Relaxed structures: amorphous Fe57Co16P16Nb11

A learned potential made each cell by melting and quenching, and DFT then relaxed it at 0 K.

A cell of the glass, with its volume free (Co15Fe56Nb11P16), relaxed in r2SCAN:
98
Lattice="10.6573 0 0 0 10.6573 0 0 0 10.6573" pbc="T T T"
Fe 0.601 0.418 0.018
Fe 9.67 6.53 0.147
Fe 1.33 7.297 0.119
Fe 9.366 4.031 0.32
P 9.744 1.894 0.823
Nb 7.089 2.489 0.796
Nb 4.946 5.29 0.9
Fe 6.949 10.152 0.891
Fe 1.233 2.874 0.962
Fe 4.363 2.783 1.119
Fe 6.072 7.641 1.092
Fe 9.917 9.216 1.216
Co 2.978 0.826 1.328
P 4.402 9.679 1.262
Fe 7.687 5.331 1.481
Fe 2.239 5.437 1.454
Fe 2.01 9.414 1.526
Fe 8.696 0.547 2.277
Fe 10.469 5.222 2.282
Fe 5.48 0.974 2.366
Fe 8.817 7.248 2.385
Co 0.596 7.472 2.379
Fe 9.207 3.214 2.733
Nb 3.442 7.548 2.692
Nb 0.681 0.887 2.76
P 7.895 9.189 2.782
P 3.131 2.3 2.94
Fe 6.31 3.895 2.887
Co 5.728 9.133 2.914
Fe 3.885 4.607 3.16
Co 1.338 3.586 3.277
Fe 5.969 6.458 3.311
P 7.35 1.958 3.429
P 1.234 9.197 3.644
Fe 8.302 5.321 3.886
Nb 3.438 10.517 3.887
Fe 1.705 5.876 4.025
Co 9.72 9.495 4.063
Co 4.926 2.358 4.296
Fe 10.14 6.915 4.423
Fe 6.917 10.615 4.453
Nb 9.486 1.443 4.941
P 1.312 2.045 4.891
Fe 4.805 8.558 4.928
Fe 10.4 4.261 5.014
Nb 7.779 7.868 4.997
Fe 5.727 4.703 5.067
Fe 3.887 6.313 5.053
Fe 7.736 3.397 5.185
Fe 2.197 8.08 5.442
Nb 2.95 3.906 5.487
Co 1.039 10.466 5.555
P 5.098 0.743 5.773
P 5.86 6.847 6.009
P 8.592 10.014 6.073
P 0.637 6.473 6.215
Fe 3.071 1.51 6.388
Co 9.163 5.823 6.522
Fe 3.394 9.826 6.522
Co 5.233 2.982 6.666
Fe 10.414 8.642 6.734
Nb 7.361 1.439 6.99
Fe 0.865 2.113 7.037
Co 2.558 5.941 6.97
Nb 6.112 9.487 7.001
Co 9.34 3.172 7.09
Fe 4.839 5.204 7.418
Fe 7.148 4.267 7.455
Fe 0.726 4.434 7.509
Fe 4.345 7.623 7.633
Fe 9.83 0.541 7.748
Fe 6.982 6.906 7.917
Fe 1.434 10.479 7.908
Fe 4.855 1.079 8.07
Fe 2.999 3.526 8.051
Fe 2.064 8.044 8.159
Fe 8.235 9.364 8.305
Co 0.379 6.528 8.477
P 9.02 7.242 8.543
Fe 9.217 4.869 8.768
Fe 3.804 9.773 8.802
Fe 8.241 2.6 9.173
P 6.767 0.587 9.296
Fe 0.039 2.472 9.258
Fe 3.019 5.897 9.295
Fe 5.356 3.169 9.369
Fe 10.419 8.913 9.356
Nb 2.768 1.51 9.539
P 5.406 6.619 9.518
Fe 5.87 8.927 9.563
Co 7.087 4.999 9.808
P 1.93 9.477 9.979
Fe 8.849 0.268 10.143
Fe 0.853 4.771 10.081
P 3.061 3.913 10.364
Fe 3.693 7.921 10.504
Co 8.066 8.176 10.459
Co 5.023 0.68 10.554

A cell of the glass, with its volume free (Co17Fe58Nb11P16), relaxed in r2SCAN:
102
Lattice="10.8076 0 0 0 10.8076 0 0 0 10.8076" pbc="T T T"
Co 0.314 3.568 0.123
Fe 4.776 3.879 0.327
P 0.316 5.849 0.331
Fe 6.016 7.684 0.278
Fe 4.09 6.304 0.378
Co 3.114 8.39 0.389
Fe 2.692 0.38 0.533
Fe 0.525 8.172 0.517
Nb 8.904 7.027 0.691
Fe 7.313 2.982 0.779
Co 2.25 4.81 0.901
P 6.839 9.762 1.042
P 0.501 10.766 0.957
Co 9.267 4.432 1.123
Nb 5.213 1.156 1.199
Fe 9.737 1.751 1.34
Fe 6.483 5.59 1.416
Fe 1.349 2.195 1.718
P 3.9 9.711 1.867
Nb 9.239 9.787 1.889
Fe 3.545 2.86 2.279
Co 2.556 6.886 2.377
Fe 7.297 0.961 2.542
Co 4.249 5.119 2.487
Fe 0.282 5.702 2.543
Fe 4.97 7.356 2.544
Fe 1.559 9.16 2.512
P 8.407 3.012 2.746
Fe 5.967 3.446 2.691
Fe 7.352 7.683 2.733
Fe 8.519 5.332 3.206
Fe 5.805 9.954 3.171
Fe 3.139 0.522 3.302
Fe 0.558 0.581 3.342
Co 9.772 7.444 3.319
Co 2.097 4.585 3.43
Fe 10.611 3.406 3.524
Fe 9.137 1.09 3.894
Co 5.178 1.453 3.902
Fe 3.555 8.689 3.905
P 1.981 2.345 4.056
P 10.634 9.289 4.06
Fe 6.235 5.65 4.169
Co 8.325 9.312 4.326
Fe 7.127 2.805 4.651
Fe 4.257 3.749 4.68
Co 3.969 6.146 4.74
Nb 1.538 7.105 4.774
Fe 6.012 8.293 4.912
Fe 10.34 5.534 5.061
Fe 8.186 7.036 5.052
Nb 1.789 9.959 5.423
Fe 4.52 10.4 5.367
Nb 7.103 0.21 5.646
Fe 0.367 1.729 5.649
Fe 8.165 4.61 5.729
Fe 9.845 10.582 5.786
Fe 3.073 1.454 5.916
P 8.989 2.106 5.935
Nb 1.724 4.078 5.91
P 5.339 2.165 6.032
Fe 10.297 8.153 6.143
Fe 3.8 7.992 6.183
Fe 5.801 4.387 6.543
Fe 6.428 6.658 6.81
Co 8.106 8.735 6.968
Co 10.028 3.771 7.186
Fe 3.18 5.815 7.198
Fe 9.077 6.317 7.168
Fe 5.601 9.217 7.227
Fe 0.635 6.073 7.299
Fe 7.297 2.335 7.404
Co 1.717 8.135 7.418
P 3.352 9.848 7.536
P 1.485 2.153 7.554
Fe 5.053 0.744 7.676
Fe 0.308 10.16 7.782
Fe 9.187 0.834 7.946
Nb 3.832 3.232 7.892
Fe 7.692 4.575 8.104
P 7.063 10.729 8.228
Co 2.748 0.74 8.709
Fe 1.245 4.138 8.783
Fe 3.842 7.581 8.826
P 6.044 7.818 8.84
Fe 10.244 7.905 8.768
Fe 5.492 5.495 9.031
Fe 7.883 6.774 9.145
Fe 9.934 5.293 9.292
Fe 6.262 3.05 9.442
P 3.252 4.992 9.533
Fe 1.868 9.378 9.507
Fe 9.074 3.012 9.603
Fe 1.691 6.725 9.559
Nb 0.436 1.442 9.705
P 4.473 1.622 9.724
Fe 7.924 9.082 9.74
Nb 4.984 9.93 9.889
Co 10.142 9.843 10.027
Nb 7.909 0.794 10.438
P 7.742 4.849 10.365
Co 2.725 2.687 10.542

A cell of the glass, with its volume free (Co15Fe56Nb11P16), relaxed in r2SCAN:
98
Lattice="10.6602 0 0 0 10.6602 0 0 0 10.6602" pbc="T T T"
P 0.47 1.471 0.235
Fe 3.892 3.712 0.307
Nb 9.413 5.235 0.305
P 8.329 7.652 0.28
Co 6.186 2.535 0.367
Fe 9.118 9.955 0.401
Fe 1.974 5.937 0.489
Fe 6.355 5.087 0.69
Fe 8.923 1.942 0.794
Co 6.09 7.912 0.765
Fe 6.777 0.133 0.85
Fe 2.748 10.167 1.021
P 1.478 8.326 1.337
Fe 4.463 1.217 1.431
Fe 2.231 1.897 1.363
P 4.097 5.57 1.532
Fe 3.752 7.811 1.476
Co 0.131 3.375 1.675
Fe 9.959 8.078 1.928
Fe 7.724 3.484 2.119
Fe 7.867 6.259 2.142
Nb 0.223 0.058 2.287
Fe 2.333 4.096 2.297
Fe 0.48 6.069 2.399
Co 8.261 0.734 2.701
P 6.294 1.575 2.688
Nb 7.738 8.865 2.717
Fe 5.581 6.703 2.813
Nb 5.007 9.656 2.766
Nb 5.177 3.836 2.923
P 2.74 0.403 3.147
P 9.351 4.687 3.084
Co 2.468 8.792 3.364
Fe 2.961 6.117 3.486
Fe 9.722 2.429 3.625
Fe 1.532 2.192 3.793
P 10.02 8.925 4.015
Fe 4.499 1.523 4.172
Co 7.27 5.111 4.219
Fe 0.7 4.57 4.324
Fe 9.32 6.678 4.311
Fe 1.059 7.335 4.622
Fe 3.311 3.701 4.654
P 6.511 7.382 4.651
Co 6.506 10.526 4.676
Fe 9.16 0.226 4.808
Fe 1.014 10.322 4.84
Nb 7.353 2.258 4.96
Fe 4.138 7.595 4.972
Fe 5.085 5.393 5.145
Fe 3.833 10.044 5.097
Fe 8.024 8.835 5.279
Fe 9.15 4.266 5.576
P 5.185 3.121 5.78
Fe 10.429 1.847 5.927
Fe 2.489 1.093 6.045
P 1.615 3.225 5.967
Nb 2.498 5.74 6.18
Fe 2.248 8.726 6.221
Fe 7.892 6.486 6.408
Fe 10.207 8.539 6.351
Fe 5.181 0.797 6.531
Fe 10.508 6.104 6.509
Nb 5.719 8.754 6.781
Fe 7.897 0.25 6.971
Fe 6.84 4.35 6.988
Co 0.818 10.38 7.318
Fe 8.6 2.645 7.383
Fe 5.032 5.947 7.443
P 8.095 8.548 7.5
Nb 3.493 3.164 7.642
Co 0.693 3.943 7.725
Co 3.44 7.521 7.773
P 9.965 1.055 8.139
Co 6.283 2.27 8.126
Fe 9.06 4.873 8.074
Fe 1.101 7.892 8.209
Nb 3.284 10.14 8.222
Fe 9.403 7.163 8.607
P 5.773 0.197 8.679
Co 9.663 9.579 8.689
Fe 1.563 1.505 8.814
Fe 2.706 5.388 8.814
Fe 5.311 4.173 9.139
P 0.429 5.638 9.12
Nb 6.981 6.391 9.074
P 5.022 8.103 9.207
Fe 7.978 0.998 9.46
Fe 10.047 2.927 9.499
Fe 7.174 9.215 9.459
Fe 7.674 3.677 9.649
Fe 4.012 1.68 9.758
Co 2.685 8.132 9.976
Fe 0.971 9.94 10.003
Co 4.435 6.219 10.125
Fe 1.65 3.58 10.197
Co 0.102 7.652 10.443
Fe 4.776 9.842 10.587

A cell of the glass, with its volume free (Co17Fe58Nb11P16), relaxed in r2SCAN:
102
Lattice="10.8243 0 0 0 10.8243 0 0 0 10.8243" pbc="T T T"
Co 1.821 10.656 0.049
Fe 5.738 3.901 0.058
Co 9.631 6.757 0.095
Fe 0.563 8.406 0.266
P 3.392 4.465 0.401
Fe 1.389 5.941 0.625
Fe 8.158 8.859 0.627
Fe 5.757 1.095 0.746
P 0.21 1.197 1.024
P 7.492 2.636 0.955
Fe 1.451 3.426 1.168
Co 2.863 7.783 1.345
Fe 3.954 10.325 1.302
Nb 8.537 0.464 1.445
P 10.088 5.136 1.449
Co 5.101 5.643 1.521
Fe 9.863 3.004 1.604
Fe 7.993 6.454 1.815
Co 5.815 8.002 1.806
Fe 4.215 2.957 1.86
P 10.008 9.318 1.99
Fe 2.182 1.217 2.132
Fe 6.94 4.341 2.329
Fe 1.478 9.509 2.297
Fe 6.218 10.199 2.456
Fe 2.794 5.319 2.664
Nb 0.077 7.105 2.695
P 4.182 7.068 3.047
Fe 10.554 0.404 3.097
Fe 8.075 8.593 3.059
Fe 4.248 1.007 3.31
Nb 6.597 1.932 3.289
Fe 0.615 4.519 3.311
Co 3.672 9.214 3.404
Fe 9.029 4.866 3.681
Fe 9.094 2.359 3.756
P 2.905 3.048 3.754
Fe 4.805 4.455 3.915
Fe 0.788 2.297 3.977
Nb 6.531 6.379 4.05
Co 5.783 8.795 4.298
Fe 1.825 10.562 4.348
Fe 8.224 10.749 4.26
P 9.11 7.062 4.479
Fe 10.354 9.189 4.504
Co 1.692 8.049 4.741
Co 7.072 3.901 4.843
Fe 0.304 6.055 5.131
Fe 3.743 6.629 5.198
P 3.877 0.095 5.306
Co 6.102 0.149 5.278
Fe 10.074 3.665 5.601
Fe 7.768 8.524 5.576
Nb 10.443 0.756 5.741
Fe 2.19 1.564 5.845
Fe 7.915 1.899 5.802
Nb 4.778 2.522 5.752
Nb 2.285 4.396 5.803
Fe 4.01 8.873 5.998
P 5.886 7.446 6.294
Nb 8.195 5.696 6.359
Fe 5.203 5.213 6.548
Co 1.437 9.691 6.512
Fe 8.215 10.383 6.846
Nb 10.172 7.882 6.872
P 6.824 3.552 7.105
Fe 2.063 6.942 7.071
Fe 0.013 5.236 7.402
Co 6.468 1.297 7.508
Fe 3.947 0.618 7.596
Fe 0.53 2.899 7.553
Fe 5.831 9.766 7.601
P 2.814 2.635 7.756
P 3.085 8.911 7.905
P 10.291 10.237 7.874
Fe 7.439 8 8.041
Fe 9.394 1.532 8.094
Co 8.937 3.827 8.22
Fe 1.488 0.631 8.294
Fe 4.825 3.486 8.376
Fe 5.008 7.621 8.38
Co 6.76 5.189 8.726
Fe 8.957 6.218 8.793
Fe 1.13 9.098 8.912
Nb 2.267 4.73 9.032
Fe 0.482 6.797 9.172
P 5.491 0.611 9.366
Fe 7.02 2.551 9.394
Fe 9.367 8.615 9.363
Fe 7.85 10.703 9.356
Fe 4.62 5.658 9.655
Fe 2.713 7.402 9.701
Fe 3.738 9.861 9.738
Fe 0.694 2.282 9.873
Co 10.57 4.5 9.919
Fe 10.296 10.771 10.094
Nb 3.479 1.933 10.255
Co 9.17 2.23 10.289
Fe 6.957 6.925 10.362
Co 6.108 9.479 10.445
Fe 8.189 4.616 10.675
P 4.712 7.749 10.701
